Relaxed structures: amorphous Ge40Sb14Si6Se20.4S19.6

A learned potential made each cell by melting and quenching, and set its density. DFT then relaxed only the atoms.

A cell of the glass (Ge33S16Sb12Se17Si5), relaxed in r2SCAN-D3:
83
Lattice="13.1211 0 0 0 13.1211 0 0 0 13.1211" pbc="T T T"
Ge 13.055 8.391 0.095
Se 9.809 2.47 0.382
Ge 8.455 4.702 0.474
Ge 5.652 11.959 0.673
Ge 9.788 11.669 0.857
Ge 3.415 1.993 1.098
Se 7.397 8.664 1.274
Sb 1.609 12.93 1.315
Sb 6.362 1.202 1.486
Si 3.134 4.786 2.01
Se 5.168 5.898 2.039
Sb 9.184 0.783 2.288
S 10.627 6.645 2.253
Ge 5.846 10.164 2.299
Ge 11.957 8.505 2.393
S 3.717 9.401 2.413
Se 10.805 10.595 2.726
S 1.877 6.345 2.805
Se 12.585 2.073 3.239
S 3.266 3.04 3.184
Ge 3.84 7.337 3.362
S 8.426 4.435 3.82
Sb 3.093 12.797 4.123
Ge 5.675 0.441 4.151
Si 9.71 6.143 4.152
Sb 0.548 9.103 4.35
Sb 6.737 11.11 4.591
Ge 0.525 0.464 4.74
S 8.608 7.883 4.798
Ge 11.839 2.953 5.351
Ge 12.393 11.367 5.455
Ge 11.295 5.419 5.803
Ge 4.083 7.512 5.836
Se 9.877 1.698 5.94
Ge 8.279 3.492 5.961
Ge 0.053 7.095 6.095
Ge 6.331 1.733 6.208
Ge 5.038 9.85 6.345
S 5.78 6.069 6.473
Ge 3.529 11.808 6.513
S 0.309 1.886 6.555
Se 2.231 6.084 6.58
Ge 7.788 7.277 6.84
Se 4.202 2.379 7.12
Se 1.146 11.509 7.168
Ge 8.512 11.447 7.351
Sb 9.377 5.237 7.742
Se 6.984 0.29 8.158
Ge 12.952 8.063 8.32
S 10.805 8.813 8.301
Sb 6.836 9.406 8.279
Ge 4.419 0.3 8.409
Ge 1.953 9.412 8.447
Ge 11.494 0.161 8.518
Ge 4.867 5.234 8.83
S 6.657 3.705 9.194
Se 0.068 4.161 9.289
S 9.682 11.723 9.577
Se 10.265 2.028 9.757
Sb 0.911 0.303 9.892
Ge 0.195 6.388 10.092
Si 10.532 9.85 10.14
S 5.981 6.693 10.39
Ge 1.247 10.817 10.356
Se 2.476 7.005 10.479
Si 7.084 4.969 10.81
Sb 4.045 1.283 11.061
Ge 11.78 3.454 11.175
S 9.108 5.192 11.359
Se 9.065 8.619 11.395
Se 3.261 10.214 11.644
Ge 12.415 10.187 11.632
Ge 9 0.875 11.678
Ge 6.601 1.719 11.861
S 6.731 11.301 11.895
Se 12.088 6.505 12.136
S 11.481 12.157 12.407
Sb 13.07 1.06 12.451
S 6.319 3.976 12.596
Ge 3.521 12.349 12.736
Sb 2.608 7.877 12.936
Si 8.218 10.133 12.85
Se 2.445 4.068 13.117

A cell of the glass (Ge33S16Sb12Se17Si5), relaxed in r2SCAN-D3:
83
Lattice="13.1211 0 0 0 13.1211 0 0 0 13.1211" pbc="T T T"
Se 10.317 0.921 0.005
Ge 0.593 3.004 0.415
Ge 5.836 4.964 0.941
Sb 0.452 5.52 1.218
Ge 10.873 7.929 1.196
Sb 3.98 11.905 1.247
Se 4.013 6.366 1.463
Sb 10.529 10.666 1.474
Ge 1.32 12.146 1.629
S 8.555 7.488 1.766
Ge 4.576 1.388 1.939
Ge 9.912 3.88 1.975
Ge 10.531 1.403 2.395
Se 8.186 0.285 2.671
Sb 0.54 1.408 2.689
Ge 7.587 4.258 2.663
Ge 2.512 5.059 2.831
Ge 11.695 5.199 3.071
Ge 6.593 2.055 3.18
Ge 2.907 2.602 3.265
Se 0.919 10.49 3.325
Se 6.777 10.094 3.419
Ge 4.365 10.327 3.453
Se 11.58 7.525 3.57
S 5.882 7.14 4.614
Ge 3.914 8.207 4.822
Se 12.439 3.891 4.933
Sb 1.835 6.525 4.915
S 3.957 11.957 4.976
Ge 7.969 4.73 5.122
Ge 8.081 12.896 5.097
Ge 1.747 11.446 5.413
Se 11.495 11.495 5.488
Ge 1.092 0.774 5.631
Se 9.603 6.379 5.585
Ge 7.326 10.651 5.671
Sb 6.301 1.591 5.803
Sb 3.283 2.35 5.9
Ge 5.717 5.408 6.037
Ge 10.201 0.442 6.216
S 8.892 9.316 6.594
Ge 11.009 4.755 6.716
Ge 3.049 5.065 6.792
Sb 8.77 2.91 6.935
Ge 3.683 8.989 7.132
Ge 1.242 9.605 7.155
Si 10.349 10.728 7.296
Ge 5.552 10.59 7.455
Se 12.79 0.921 7.592
S 4.992 12.758 7.889
S 12.435 5.986 8.019
S 9.5 12.463 8.129
Se 6.554 6.208 8.173
Ge 4.255 6.848 8.427
Ge 1.11 4.728 8.523
Se 11.327 9.419 8.929
Se 1.621 11.12 9.033
Si 0.285 2.52 9.123
S 5.087 2.575 9.192
Se 6.907 9.885 9.327
Si 5.792 0.563 9.643
Sb 7.405 3.404 9.57
S 11.456 2.764 10.034
S 7.785 0.974 10.159
Si 12.901 10.577 10.184
Se 1.947 1.523 10.324
Sb 1.569 5.651 11.026
Ge 4.037 6.995 10.959
Ge 5.42 10.399 11.056
S 12.158 12.31 11.19
S 4.9 12.615 11.307
S 9.307 8.173 11.482
S 3.58 9.247 11.473
Ge 2.47 3.277 11.912
S 0.132 9.322 11.902
Sb 9.254 10.636 11.998
Ge 11.563 2.783 12.299
S 6.655 6.168 12.261
Sb 5.009 2.711 12.748
Se 10.216 4.684 12.858
Si 7.857 7.783 12.961
Se 6.825 9.988 13.091
Ge 12.677 11.183 13.113

A cell of the glass (Ge32S16Sb10Se16Si5), relaxed in r2SCAN-D3:
79
Lattice="12.8909 0 0 0 12.8909 0 0 0 12.8909" pbc="T T T"
Se 6.309 0.572 0.008
Ge 0.24 9.402 0.016
Se 0.131 2.277 0.435
S 3.365 7.837 0.41
S 12.012 11.392 0.437
S 3.414 11.56 0.514
Ge 6.521 9.625 0.939
Ge 2.391 9.689 1.183
Se 11.935 7.76 1.382
Se 8.427 11.383 1.448
S 3.506 1.934 1.512
S 6.428 3.912 1.62
Se 7.824 7.62 1.627
Ge 11.089 3.959 1.877
Se 9.495 1.946 1.955
Se 1.77 5.081 1.957
Si 1.626 2.784 2.079
Si 4.967 2.818 2.772
Ge 6.057 7.211 3.323
Se 5.5 9.718 3.319
Ge 7.97 3.198 3.418
Ge 10.733 8.37 3.458
Ge 9.249 10.44 3.527
Ge 3.036 9.596 3.618
Se 6.216 1.176 3.836
Sb 9.708 5.851 3.782
S 0.963 2.065 3.988
S 10.804 12.008 4.087
Ge 2.575 5.353 4.18
Se 2.534 11.774 4.367
S 4.418 4.012 4.454
S 12.359 9.048 4.988
Ge 0.845 3.94 5.243
Ge 3.061 7.607 5.24
Ge 7.392 7.868 5.409
Ge 11.408 4.688 5.479
Ge 7.814 10.367 5.618
Sb 10.1 2.34 5.685
Si 11.354 10.815 5.749
Ge 5.882 1.854 6.333
Ge 5.192 7.67 6.534
Sb 7.924 3.948 6.765
Ge 2.224 11.322 6.779
Ge 8.688 6.519 7.013
S 9.726 10.29 6.987
S 7.191 0.068 7.062
S 12.627 11.983 7.065
Sb 3.309 1.027 7.435
Ge 1.566 3.136 7.477
Sb 11.27 6.344 7.542
Sb 1.395 7.507 7.453
Ge 11.134 0.861 7.803
Sb 5.002 5.328 7.773
Se 4.849 9.671 7.87
S 12.6 2.447 8.798
Sb 2.403 5.24 8.98
Ge 7.666 0.82 9.168
Ge 8.635 3.175 9.195
S 8.184 7.224 9.16
Ge 3.024 8.773 9.155
Ge 11.094 4.372 9.409
Si 6.573 5.992 9.722
Si 9.822 12.885 9.819
Se 3.767 1.585 9.915
Se 2.114 10.828 10.027
Se 9.62 10.695 10.317
S 7.11 4.117 10.583
Ge 5.654 0.16 10.651
Sb 12.253 8.079 10.709
Ge 4.25 8.444 11.319
Ge 4.177 10.992 11.343
S 10.549 1.127 11.454
Sb 12.614 5.305 11.5
Ge 12.772 0.261 11.73
Se 5.855 6.778 11.699
Ge 10.053 7.685 12.487
Se 10.26 4.867 12.622
Ge 10.031 10.311 12.693
Ge 7.88 2.492 12.868

A cell of the glass (Ge33S16Sb12Se17Si5), relaxed in r2SCAN-D3:
83
Lattice="13.1211 0 0 0 13.1211 0 0 0 13.1211" pbc="T T T"
Ge 8.916 3.878 0.079
S 1.722 0.576 0.409
Ge 12.483 1.026 0.503
Se 1.042 4.234 0.731
Sb 10.711 10.514 0.883
Se 8.293 7.532 0.98
Ge 2.991 2.755 1.056
Se 1.676 10.259 1.208
Se 7.988 12.856 1.158
Ge 6.722 9.489 1.282
S 4.605 12.258 1.305
Sb 11.996 7.768 1.496
Ge 7.54 5.353 1.64
Ge 4.977 5.569 1.87
Ge 2.468 12.302 2.126
S 10.891 3.391 2.644
Si 6.125 13.034 2.572
Se 5.125 7.985 2.692
Sb 1.368 6.855 2.949
Se 12.242 13.024 2.909
Se 5.854 2.059 3.198
S 1.774 2.283 3.152
Ge 10.778 6.755 3.742
Ge 8.936 12.066 3.679
Sb 9.094 4.686 3.813
Sb 3.021 8.915 4.028
Ge 11.095 1.696 4.073
Ge 1.379 0.178 4.239
S 6.631 11.753 4.165
Sb 4.593 5.083 4.655
S 9.154 0.946 4.824
S 10.242 8.677 4.814
Ge 2.621 3.313 5.002
Ge 12.864 6.324 5.007
Ge 6.191 1.519 5.709
S 7.119 8.035 5.664
Ge 0.458 4.118 5.808
Ge 3.58 7.182 6.021
Se 12.125 2.28 6.127
Sb 6.708 4.153 6.249
Sb 3.546 1.288 6.351
Si 9.053 8.227 6.537
Se 0.822 9.808 6.641
Ge 13.117 7.607 7.175
Ge 5.5 8.234 7.206
Se 5.585 10.765 7.364
Se 9.578 6.234 7.592
Se 9.501 10.08 7.721
Ge 1.206 4.218 8.069
Sb 2.223 6.637 8.282
Ge 5.216 4.379 8.407
Ge 3.197 2.818 8.46
S 2.169 12.27 8.531
Ge 6.252 0.936 8.583
Si 1.481 10.245 8.782
Se 8.549 13.045 8.898
Si 4.077 11.396 9.046
Ge 7.626 10.625 9.272
Sb 5.669 6.837 9.537
Ge 12.045 7.772 9.474
Se 10.078 3.044 9.583
Ge 8.358 6.62 9.672
S 3.293 9.535 9.729
S 6.509 3.117 9.915
Ge 12.662 3.808 9.893
S 13.017 9.805 10.128
S 5.206 12.664 10.289
Se 0.423 1.819 10.764
Ge 8.372 4.393 10.793
Ge 2.958 2.058 10.869
Sb 9.513 0.904 11.132
Ge 12.868 5.942 11.056
Ge 10.081 7.787 11.096
S 3.451 4.388 11.263
Se 9.399 9.977 11.848
Si 1.866 5.473 12.108
Ge 1.347 11.438 12.188
Se 5.47 9.484 12.298
Ge 4.909 7.17 12.488
S 2.584 7.431 12.485
S 12.142 11.991 12.55
Sb 7.212 1.761 12.718
Ge 11.029 6.095 12.738

A cell of the glass (Ge33S16Sb12Se17Si5), relaxed in r2SCAN-D3:
83
Lattice="13.1211 0 0 0 13.1211 0 0 0 13.1211" pbc="T T T"
S 6.94 0.343 0.063
Ge 0.081 4.553 0.231
Ge 9.271 0.409 0.52
Sb 3.458 6.984 0.494
Sb 1.236 2.094 0.592
Ge 5.386 2.909 0.645
Ge 9.432 11.038 1.097
Se 10.95 3.911 1.233
Sb 3.348 12.689 1.2
Ge 0.942 6.541 1.415
Se 8.76 7.154 1.372
Sb 12.283 0.301 1.508
Se 7.144 10.234 1.46
Ge 8.462 4.805 1.648
Ge 12.563 8.488 1.591
Ge 4.315 4.783 1.908
Ge 1.329 9.988 1.985
Ge 6.246 12.56 2.247
Sb 3.851 9.305 2.61
Ge 1.22 12.285 2.796
Se 8.572 0.843 3.134
S 10.419 10.96 3.155
S 0.958 2.714 3.285
S 5.602 5.862 3.398
Ge 2.646 4.275 3.666
Ge 8.809 7.784 3.699
Sb 11.65 3.44 3.758
Ge 1.303 6.257 3.806
Ge 6.771 9.323 3.812
Ge 7.305 4.38 3.97
Sb 11.477 8.239 4.008
Se 4.623 1.59 4.34
Si 9.085 12.117 4.383
Ge 2.509 8.2 4.655
S 8.643 5.946 5.009
S 7.279 11.247 5.04
Ge 1.437 11.921 5.216
Sb 12.304 5.81 5.266
S 3.662 11.588 5.599
Ge 3.81 4.494 5.896
Sb 0.431 9.483 5.887
Si 3.628 0.539 6.133
Ge 5.79 2.799 6.127
S 10.297 12.654 6.095
Se 4.165 6.956 6.318
Se 1.374 0.828 6.502
Se 9.84 8.885 6.891
Se 10.288 2.941 7.307
Ge 7.976 2.153 7.5
S 4.715 1.368 7.736
Se 2.106 4.359 7.659
Ge 10.052 11.04 7.676
Si 2.964 6.38 8.241
Ge 8.402 7.205 8.345
S 5.352 9.439 8.319
S 1.589 8.006 8.368
S 8.026 11.642 8.669
Se 12.044 11.212 8.977
Se 7.369 3.937 9.126
Si 9.643 4.156 9.127
S 2.619 11.711 9.085
S 10.348 6.133 9.183
Ge 7.891 0.715 9.599
Si 6.889 10.028 9.668
S 4.312 6.306 9.862
Ge 3.869 10.07 9.924
Sb 0.33 7.979 10.514
Se 8.224 8.492 10.515
Sb 0.456 5.058 10.72
Ge 12.024 12.936 10.704
Se 0.775 1.406 10.756
Ge 2.743 12.988 11.027
Ge 5.757 0.353 11.106
Ge 9.857 0.979 11.071
Se 10.535 3.27 11.06
S 5.7 10.963 11.209
Ge 3.055 5.244 11.484
Se 3.968 3.035 11.659
Ge 2.57 8.861 11.717
Sb 11.045 9.446 12.746
Ge 12.641 11.63 12.671
Se 7.223 4.273 12.825
Ge 1.905 10.964 12.821

A cell of the glass (Ge32S16Sb10Se16Si5), relaxed in r2SCAN-D3:
79
Lattice="12.8909 0 0 0 12.8909 0 0 0 12.8909" pbc="T T T"
Ge 0.588 1.464 0.173
S 4.178 8.194 0.522
Se 11.348 10.419 0.896
Se 7.511 0.391 1.135
Sb 4.184 5.421 1.069
Ge 11.127 1.43 1.16
Ge 6.802 8.135 1.317
S 10.74 3.708 1.376
Sb 2.636 9.485 1.798
S 1.256 4.544 1.953
Se 1.685 0.856 2.254
S 4.316 3.046 2.427
Si 9.957 10.133 2.676
Se 4.352 11.365 2.689
Ge 6.041 6.243 2.751
Se 9.065 8.04 2.773
Ge 8.135 11.737 2.845
Se 7.587 4.366 2.908
Ge 12.064 5.131 2.857
Ge 6.436 9.991 2.913
Si 2.224 2.972 3.011
Sb 11.637 0.845 3.932
S 2.85 8.607 4.128
S 9.411 1.885 4.236
Ge 5.851 3.477 4.253
Ge 12.282 3.344 4.644
Se 11.069 10.245 4.65
Si 4.002 10.294 4.793
Ge 8.094 0.201 4.947
Se 1.773 3.071 5.221
Se 5.985 1.36 5.332
Sb 5.027 5.8 5.287
Se 6.116 9.585 5.299
Ge 0.113 7.703 5.504
Ge 9.382 8.509 5.653
Se 3.1 11.897 6.051
Ge 7.597 6.306 6.195
S 10.926 6.767 6.489
Ge 11.149 0.682 6.847
Ge 11.068 3.145 6.821
S 8.771 3.85 6.844
S 1.497 6.367 6.965
S 0.397 9.46 7.097
Ge 8.929 12.611 7.327
S 3.804 8.812 7.838
Si 1.78 8.169 8.039
Sb 9.852 10.203 7.953
Sb 4.151 4.811 8.111
Ge 3.518 11.117 8.392
Se 6.117 11.569 8.426
Ge 6.989 7.221 8.551
S 12.357 0.672 8.738
Ge 12.318 4.194 8.737
S 2.796 1.445 8.799
Ge 11.086 6.375 8.755
Ge 8.212 3.706 9.03
Ge 5.83 3.274 9.342
Ge 1.965 3.629 9.316
Ge 7.626 9.631 9.285
Ge 0.553 11.591 9.275
Ge 6.165 0.773 9.736
Ge 8.776 6.022 9.696
Sb 8.842 1.156 9.836
Sb 4.921 6.654 10.146
S 1.506 7.989 10.147
Ge 11.403 10.368 10.074
Ge 12.13 7.971 10.291
Se 11.41 3.095 10.73
Si 2.962 1.017 10.849
S 4.815 0.285 11.533
S 7.982 9.792 11.562
Se 1.38 12.407 11.683
Se 2.23 2.999 11.867
Sb 6.08 4.531 11.912
Ge 9.888 11.024 11.897
Ge 10.708 4.831 12.215
Sb 8.426 6.168 12.326
Se 12.029 6.85 12.448
Ge 9.337 0.501 12.5
